Relaxed structures: amorphous As20Ag18S62

A learned potential made each cell by melting and quenching, and DFT then relaxed it at 0 K.

A cell of the glass, with its volume free (18 Ag, 20 As and 62 S atoms), relaxed in r2SCAN+rVV10:
100
Lattice="13.0785 0 0 0 13.0785 0 0 0 13.0785" pbc="T T T"
Ag 8.92 6.132 0.047
As 12.009 8.445 0.031
S 0.82 0.763 0.238
S 4.669 4.682 0.293
Ag 2.496 6.016 0.507
S 3.254 10.039 0.506
S 5.726 1.57 0.582
S 6.36 11.334 1.064
S 10.17 12.462 1.083
As 9.916 2.828 1.426
Ag 12.935 11.871 1.406
As 4.691 12.825 1.429
S 11.235 5.964 1.716
As 13.044 4.544 2.026
S 12.31 9.422 2.055
S 7.516 5.678 2.19
S 2.541 2.732 2.337
Ag 5.892 7.819 2.268
S 11.925 2.502 2.393
Ag 6.302 3.454 2.362
Ag 1.31 8.171 2.416
S 3.446 7.036 2.568
S 8.51 1.86 2.926
S 8.569 8.75 2.938
As 8.865 12.686 3.004
Ag 1.559 0.656 3.217
S 2.094 11.267 3.389
S 5.184 0.2 3.606
S 3.989 3.486 3.565
S 10.771 6.024 3.732
As 8.493 6.709 3.879
Ag 10.585 9.681 4.119
S 5.171 9.759 4.117
S 10.855 12.516 4.074
As 3.131 5.534 4.225
As 4.14 11.592 4.731
S 0.77 10.6 4.833
Ag 7.554 9.969 4.955
S 1.183 8.597 5.129
S 5.076 6.13 5.262
S 0.051 3.922 5.366
Ag 12.023 7.529 5.514
S 8.534 4.023 5.581
S 6.748 3.018 5.819
S 1.457 0.997 5.851
Ag 3.891 8.415 5.891
S 10.046 2.735 6.019
S 1.672 3.051 6.194
S 8.094 12.122 6.242
As 10.409 12.325 6.349
S 11.144 10.241 6.619
S 8.096 8.071 6.658
S 12.77 0.625 6.797
As 5.146 4.377 6.844
As 11.765 3.923 7.22
S 11.084 6.011 7.3
S 2.127 5.902 7.359
S 2.545 10.791 7.542
S 5.134 13.076 7.557
Ag 8.599 5.835 7.69
Ag 1.773 8.299 7.843
Ag 0.091 11.368 7.783
S 5.305 9.397 7.933
As 7.277 0.324 8.08
As 7.603 9.461 8.26
S 6.272 5.395 8.399
S 10.652 0.975 8.82
Ag 4.511 7.29 8.924
As 4.267 11.261 8.885
S 2.331 4.778 9.053
S 12.676 7.999 9.474
Ag 0.086 3.855 9.642
S 9.616 4.084 9.667
S 0.682 1.187 9.844
S 10.009 10.43 9.785
S 7.057 12.001 9.927
As 0.243 10.023 10.065
S 7.444 8.209 10.213
S 11.853 0.441 10.259
S 2.986 6.014 10.525
As 9.685 8.195 10.501
S 2.481 9.436 10.49
S 4.921 2.96 10.562
S 8.367 2.905 10.756
S 8.827 11.634 10.91
S 11.163 4.483 11.021
S 3.714 0.205 11.313
As 5.544 4.989 11.342
Ag 0.045 6.465 11.367
As 1.619 12.755 11.529
S 12.548 10.425 12.15
Ag 12.104 2.376 12.24
S 7.655 4.093 12.256
S 2.48 8.599 12.357
As 3.897 2.455 12.531
As 5.361 10.116 12.487
S 9.658 8.522 12.781
S 0.589 4.546 12.949
S 6.127 8.139 12.927
S 9.731 1.022 13.052

A cell of the glass, with its volume free (18 Ag, 20 As and 62 S atoms), relaxed in r2SCAN+rVV10:
100
Lattice="13.1985 0 0 0 13.1985 0 0 0 13.1985" pbc="T T T"
S 12.813 1.537 0.226
S 1.607 2.091 0.211
S 12.981 8.107 0.285
S 1.19 11.163 0.671
Ag 5.339 2.919 0.916
S 10.376 11.639 1.128
S 9.646 8.315 1.235
S 4.763 0.326 1.282
S 6.275 7.943 1.434
S 12.949 4.761 1.545
S 9.324 3.962 1.829
As 5.489 5.855 1.813
As 4.117 8.832 1.819
As 13.149 9.729 1.973
S 7.617 2.928 2.342
Ag 6.426 10.991 2.281
S 3.458 6.752 2.441
S 3.201 13.195 2.435
As 8.873 1.004 2.543
As 1.891 2.023 2.509
S 3.491 3.483 2.705
S 1.639 9.062 3.17
Ag 9.45 10.734 3.165
As 0.503 5.732 3.29
S 11.784 6.986 3.616
As 10.708 3.775 3.708
S 7.402 12.97 3.693
S 6.09 5.467 3.969
Ag 8.067 6.882 4.166
S 5.244 10.111 4.262
S 9.974 1.748 4.45
S 0.182 3.929 4.842
S 8.74 9.124 4.809
S 12.772 0.19 4.978
Ag 4.147 6.6 5.139
S 1.453 12.647 5.136
Ag 3.901 3.575 5.23
As 6.698 1.452 5.322
Ag 0.51 9.829 5.345
S 9.698 4.901 5.4
S 12.075 7.876 5.445
S 4.552 1.056 5.477
S 11.61 11.673 5.454
As 6.885 9.947 5.811
Ag 4.123 11.583 5.915
Ag 7.499 4.113 5.976
S 1.677 4.22 6.269
Ag 9.835 7.457 6.586
S 6.067 7.958 6.592
S 2.406 7.393 6.791
S 2.544 9.447 6.865
Ag 12.531 6.111 7.067
S 2.032 12.535 7.118
S 7.469 0.399 7.162
Ag 9.946 3.162 7.186
S 5.457 4.35 7.221
S 10.659 12.002 7.237
As 0.534 2.589 7.625
Ag 3.669 1.294 7.878
S 5.872 12.495 7.884
Ag 0.619 10.197 8.263
S 12.207 4.082 8.38
S 8.81 6.418 8.581
S 3.189 6.76 8.567
S 5.54 2.983 8.738
S 8.131 9.655 8.689
As 6.484 8.044 8.8
S 11.955 11.768 8.798
S 12.921 7.807 8.948
S 10.043 1.992 9.338
S 1.944 2.327 9.317
S 4.976 9.926 9.467
Ag 0.333 0.416 9.69
Ag 8.866 4.156 9.722
As 6.771 11.228 9.675
S 8.755 0.428 9.764
As 1.495 7.433 10.156
As 9.763 7.687 10.202
As 5.633 4.579 10.557
S 1.559 11.409 10.57
Ag 11.836 4.164 10.903
S 1.089 5.33 10.981
S 7.871 7.912 11.515
S 9.452 12.837 11.512
S 5.994 0.682 11.629
S 12.129 1.783 11.594
Ag 3.834 10.644 11.634
S 7.344 3.907 11.683
S 10.576 6.15 11.768
S 4.047 3.594 11.948
S 4.088 6.909 12.07
S 12.111 9.264 12.099
As 13.114 11.469 12.07
S 4.315 13.03 12.362
As 2.61 5.224 12.704
S 3.177 8.564 12.858
As 9.659 10.012 12.977
As 8.737 6.614 13.136
S 7.043 10.868 13.134
As 7.723 12.978 13.055

A cell of the glass, with its volume free (18 Ag, 20 As and 62 S atoms), relaxed in r2SCAN+rVV10:
100
Lattice="13.2244 0 0 0 13.2244 0 0 0 13.2244" pbc="T T T"
Ag 4.884 6.746 0.035
S 5.454 10.403 0.051
S 10.074 0.314 0.707
S 2.507 1.876 0.834
S 12.736 6.13 0.793
Ag 10.379 11.062 1.016
S 6.262 11.784 1.24
S 6.177 2.031 1.356
S 6.974 7.53 1.435
S 10.167 8.571 1.38
As 1.129 8.272 1.564
S 2.395 10.318 1.558
S 12.003 3.181 1.963
S 13.183 13.184 1.965
S 5.226 3.769 2.066
As 8.29 9.014 2.442
As 10.677 1.338 2.534
Ag 4.926 8.017 2.708
As 1.651 1.143 2.858
Ag 7.169 5.202 2.927
Ag 11.415 6.681 2.9
S 2.58 6.972 2.906
S 7.262 1.434 2.972
As 13.173 11.036 3.034
S 8.854 2.705 3.092
Ag 2.069 4.558 3.331
As 3.267 11.385 3.388
S 0.149 2.902 3.455
S 4.069 3.035 3.624
S 10.924 11.171 3.728
S 13.013 8.414 3.826
Ag 6.721 10.963 3.786
S 9.332 5.977 3.997
S 4.524 9.888 4.394
S 8.911 7.893 4.541
S 5.649 6.38 4.712
S 1.355 11.427 4.744
As 1.673 7.842 4.901
As 10.238 13.001 4.891
Ag 4.452 4.317 5.618
S 8.41 11.417 5.599
S 0.979 5.816 5.682
As 6.771 7.783 5.947
S 4.28 13.185 5.878
S 12.008 12.915 6.158
S 7.438 1.553 6.298
S 1.689 2.179 6.322
Ag 9.725 5.553 6.496
S 11.506 7.594 6.796
S 10.314 3.22 7.034
S 5.355 11.89 7.012
As 11.12 9.888 7.101
As 7.503 12.675 7.242
As 2.79 0.734 7.528
Ag 12.623 1.641 7.498
S 7.549 6.397 7.504
S 8.407 2.658 7.703
S 3.975 4.926 7.878
As 1.252 5.927 7.965
As 4.526 7.052 8.059
S 2.311 7.958 8.235
S 13.1 10.359 8.165
S 4.639 1.741 8.542
S 12.277 6.801 8.512
S 9.895 9.984 8.969
S 11.189 0.331 9.122
Ag 8.488 7.99 9.104
S 0.676 2.966 9.152
Ag 10.522 4.653 9.173
Ag 8.827 12.328 9.538
S 6.396 10.195 9.68
As 12.286 11.151 10.079
Ag 1.53 0.92 10.226
As 5.723 4.694 10.277
S 5.059 6.85 10.303
S 4.419 10.306 10.297
S 4.209 1.799 10.534
S 12.769 3.855 10.642
Ag 1.737 8.383 10.617
S 1.233 11.767 10.647
S 7.674 1.078 10.805
As 9.333 2.53 10.761
S 9.463 6.27 10.836
S 11.233 1.197 10.944
S 0.577 5.639 10.909
S 3.756 3.751 11.031
S 12.668 9.173 11.46
As 7.401 9.387 11.658
S 4.489 11.632 11.803
S 8.843 10.928 11.936
Ag 11.298 7.174 12.228
S 6.462 4.889 12.481
S 1.025 1.734 12.697
As 8.725 5.422 12.787
S 9.564 3.315 12.869
S 2.531 7.373 12.858
Ag 0.601 12.481 12.866
Ag 7.699 13.148 12.984
As 1.377 5.359 13.054
S 12.743 10.226 13.196

A cell of the glass, with its volume free (18 Ag, 20 As and 62 S atoms), relaxed in r2SCAN+rVV10:
100
Lattice="13.168 0 0 0 13.168 0 0 0 13.168" pbc="T T T"
S 5.509 0.636 0.137
S 0.36 8.249 0.063
S 4.341 7.997 0.22
Ag 2.384 9.605 0.382
As 7.671 1.351 0.687
S 9.271 6.995 0.693
S 4.312 4.124 0.903
S 8.543 12.429 0.899
S 12.036 4.096 0.992
S 10.026 3.632 1.051
S 10.866 9.932 1.2
As 6.75 10.92 1.281
S 11.927 11.693 1.309
As 3.838 6.4 1.711
S 12.933 7.362 1.688
S 5.198 12.55 1.692
As 2.681 2.732 1.894
Ag 6.499 4.05 2.507
S 1.777 10.904 2.558
S 5.884 6.451 2.677
S 11.551 8.737 2.667
S 0.231 1.311 2.773
S 7.451 1.833 2.833
S 1.469 4.486 2.763
As 12.672 3.369 3.107
S 3.343 9.874 3.247
S 7.093 10.493 3.425
Ag 7.732 8.142 3.637
S 2.676 8.096 3.918
S 9.145 6.066 4.025
Ag 8.024 12.659 4.248
S 10.493 0.445 4.437
As 4.389 0.957 4.515
S 4.327 3.205 4.548
S 11.038 11.719 4.481
S 12.635 6.554 4.893
Ag 4.992 7.332 4.939
Ag 0.362 8.987 4.874
As 7.763 4.475 5.017
Ag 0.615 0.684 5.122
S 3.743 10.977 5.196
S 12.83 11.417 5.405
As 2.309 3.538 5.672
As 10.64 6.397 5.79
S 6.317 0.823 5.874
S 10.363 8.659 6.158
S 2.911 0.608 6.282
S 2.757 5.596 6.325
S 4.838 9.707 6.254
S 9.258 3.615 6.379
S 8.321 8.658 6.409
S 6.31 5.742 6.507
Ag 9.115 1.177 6.62
S 12.31 3.304 6.826
S 8.992 11.949 6.982
Ag 0.508 6.56 7.297
S 3.07 2.281 7.435
S 1.385 9.293 7.359
S 12.682 1.449 7.524
S 5.722 0.003 7.635
As 7.99 6.686 7.659
As 3.373 8.466 7.787
Ag 0.353 11.728 7.84
S 12.072 4.705 8.21
As 7.283 11.483 8.247
Ag 3.949 5.36 8.392
Ag 12.014 8.505 8.614
As 7.83 1.569 9.076
Ag 9.595 4.823 9.137
Ag 11.009 0.588 9.299
S 6.844 7.726 9.279
S 11.418 11.158 9.273
S 2.19 12.636 9.303
S 0.93 7.005 9.744
As 8.779 8.898 9.735
S 4.029 9.538 9.692
S 1.48 3.567 9.882
S 5.987 2.548 9.989
S 10.247 7.235 9.973
Ag 0.61 1.2 10.231
S 9.535 2.52 10.151
S 7.661 12.717 10.189
As 6.802 4.604 10.397
As 2.222 10.75 10.509
S 4.763 5.507 10.607
As 0.218 5.181 10.868
S 11.739 10.428 11.162
Ag 3.049 7.606 11.251
As 3.029 3.644 11.749
Ag 9.638 12.572 11.755
S 11.883 0.692 11.895
S 8.231 9.488 11.871
S 3.607 11.33 12.178
S 1.885 5.484 12.444
As 12.969 12.02 12.411
As 9.46 5.069 12.548
S 7.287 4.521 12.643
Ag 2.503 0.198 12.715
S 7.656 7.87 12.988
S 1.529 2.311 13.122

A cell of the glass, with its volume free (18 Ag, 20 As and 62 S atoms), relaxed in r2SCAN+rVV10:
100
Lattice="13.1989 0 0 0 13.1989 0 0 0 13.1989" pbc="T T T"
Ag 8.067 9.587 0.029
As 0.53 2.931 0.073
S 9.546 12.524 0.088
S 7.655 3.076 0.165
Ag 8.843 5.303 0.241
As 1.158 8.266 0.183
S 1.221 10.559 0.159
As 5.636 6.734 0.431
S 11.386 5.471 0.499
S 4.57 1.502 0.913
S 10.653 2.227 0.95
S 7.673 7.385 1.009
S 11.123 0.275 1.146
S 2.93 11.146 1.094
S 4.325 8.414 1.194
Ag 6.29 13.11 1.398
As 11.087 7.412 1.513
S 0.068 7.792 2.295
As 7.57 2.312 2.477
S 9.844 2.909 2.712
Ag 4.195 3.14 2.787
S 3.08 5.405 2.846
S 7.954 11.964 2.813
Ag 0.591 5.407 3.01
S 2.117 1.809 3.297
S 6.552 4.133 3.254
As 6.397 10.32 3.293
S 0.253 12.022 3.274
S 10.211 6.565 3.495
As 11.253 11.219 3.555
S 0.617 3.011 3.902
Ag 11.782 1.709 4.097
S 5.127 7.71 4.251
S 8.097 9.209 4.335
S 11.584 5.313 4.361
S 1.559 11.065 4.479
As 4.058 5.799 4.779
S 5.103 11.188 4.952
S 10.662 12.884 5.002
S 7.632 1.469 5.124
Ag 0.556 8.328 5.058
S 11.576 9.63 5.079
As 8.329 12.554 5.111
As 7.149 7.339 5.217
Ag 5.325 0.372 5.323
Ag 7.375 4.287 5.627
S 4.302 2.582 5.777
Ag 2.483 1.033 5.899
S 12.235 6.33 5.988
S 2.303 6.808 6.049
S 1.437 12.082 6.293
S 11.21 2.682 6.626
S 9.141 5.271 7.142
S 3.448 8.098 7.149
Ag 5.955 10.354 7.214
As 11.869 10.653 7.165
S 6.811 7.97 7.333
Ag 0.512 4.866 7.362
S 9.584 10.088 7.485
S 1.118 2.371 7.584
S 5.578 4.974 7.57
S 12.471 1.502 7.701
S 4.471 3.285 7.682
Ag 9.186 7.677 7.827
S 13.004 8.921 7.838
Ag 3.017 11.03 7.779
S 7.288 12.463 7.839
As 10.451 4.009 8.405
S 8.771 2.505 8.866
As 8.526 11.263 9.226
S 4.492 9.885 9.411
As 2.97 8.32 9.463
S 10.402 12.586 9.499
As 6.232 1.319 9.558
S 1.045 5.845 9.642
S 10.843 7.578 9.606
S 4.602 12.918 9.584
Ag 6.609 4.907 9.85
S 0.677 12.129 9.867
Ag 0.678 9.523 10.089
As 1.752 3.87 10.433
As 9.558 1.25 10.596
S 3.903 6.62 10.741
S 9.211 7.254 10.71
As 1.736 0.641 10.833
S 8.865 5.268 10.801
S 5.159 2.984 10.859
S 7.54 0.357 11.146
S 12.797 3.269 11.172
S 5.767 7.245 11.336
Ag 12.001 11.291 11.304
S 3.74 12.926 11.421
Ag 12.499 5.91 11.501
S 12.615 8.4 12.004
S 2.245 4.316 12.671
As 4.31 10.051 12.772
S 6.211 11.161 12.939
S 1.119 0.756 13.016
S 10.344 10.688 13.021
As 5.413 3.321 13.104

A cell of the glass, with its volume free (18 Ag, 20 As and 62 S atoms), relaxed in r2SCAN+rVV10:
100
Lattice="13.1669 0 0 0 13.1669 0 0 0 13.1669" pbc="T T T"
Ag 7.607 4.171 0.091
S 11.738 4.874 0.08
S 4.858 9.82 0.061
S 6.281 0.483 0.399
As 8.586 0.517 0.409
As 4.666 6.644 0.434
S 1.153 7.326 0.661
As 10.167 6.179 0.917
As 13.149 12.839 0.869
As 11.825 9.078 1.15
S 6.622 10.119 1.064
As 3.453 2.017 1.167
S 1.789 3.721 1.193
S 8.894 2.49 1.43
S 2.215 8.668 1.688
As 11.709 2.467 1.772
S 10.28 10.527 2.039
As 5.951 12.149 2.05
S 4.458 5.539 2.474
S 11.672 0.266 2.643
As 6.505 4.648 2.591
S 11.28 7.281 2.636
S 0.628 3.402 2.797
S 1.061 9.855 2.843
S 2.571 0.679 2.93
Ag 0.053 5.803 3.177
S 7.721 6.602 3.205
Ag 6.412 8.678 3.188
S 7.752 12.396 3.312
Ag 3.03 11.427 3.544
Ag 7.626 1.628 3.566
S 10.695 10.387 4.023
S 10.233 4.789 4.106
Ag 0.06 0.323 4.512
S 6.522 3.543 4.502
S 1.989 6.822 4.474
S 4.707 9.766 4.548
S 10.288 2.818 4.616
As 8.681 9.524 4.677
As 3.268 1.807 4.873
As 8.398 5.832 5.216
Ag 1.064 9.026 5.206
Ag 6.21 11.893 5.357
As 4.344 5.099 5.694
S 1.13 11.527 5.789
S 1.336 2.037 5.871
S 9.372 7.766 5.975
S 2.179 5.627 6.137
S 4.309 0.135 6.152
S 12.163 6.182 6.445
S 4.339 8.725 6.357
S 8.315 10.894 6.376
S 11.223 2.73 6.453
S 5.478 7.093 6.455
S 13.153 7.773 7.122
As 2.976 11.646 7.064
S 4.807 3.718 7.495
S 9.636 2.649 7.773
As 12.067 10.186 7.862
S 9.308 0.634 7.992
S 12.282 12.612 7.965
Ag 8.362 9.223 8.145
Ag 2.107 7.121 8.274
Ag 1.37 1.899 8.381
Ag 11.494 5.122 8.541
S 2.617 12.971 8.935
S 3.43 3.997 9.013
S 8.127 5.873 9.097
S 0.82 9.881 9.111
S 10.86 0.077 9.254
S 10.598 9.63 9.429
As 7.125 11.619 9.407
S 5.226 10.402 9.545
S 6 0.505 9.578
S 7.299 7.633 9.59
S 12.907 3.23 9.676
S 3.902 7.513 9.902
As 7.403 2.207 10.124
S 0.489 6.376 10.19
S 9.723 5.459 10.296
As 1.095 11.805 10.281
As 4.78 5.479 10.358
Ag 11.394 7.453 10.367
Ag 3.771 2.022 10.818
S 0.79 4.473 10.888
S 9.088 1.298 11.448
Ag 10.224 11.42 11.359
S 7.772 11.205 11.517
As 4.609 11.416 11.532
S 6.077 3.087 11.592
Ag 2.103 7.85 11.607
S 2.452 10.592 11.731
Ag 10.238 3.432 11.918
Ag 7.927 8.668 11.893
S 3.654 5.015 12.274
S 12.269 11.295 12.65
S 2.758 0.765 12.68
S 10.416 8.102 12.727
S 12.515 1.621 13.017
S 6.802 6.563 13.047
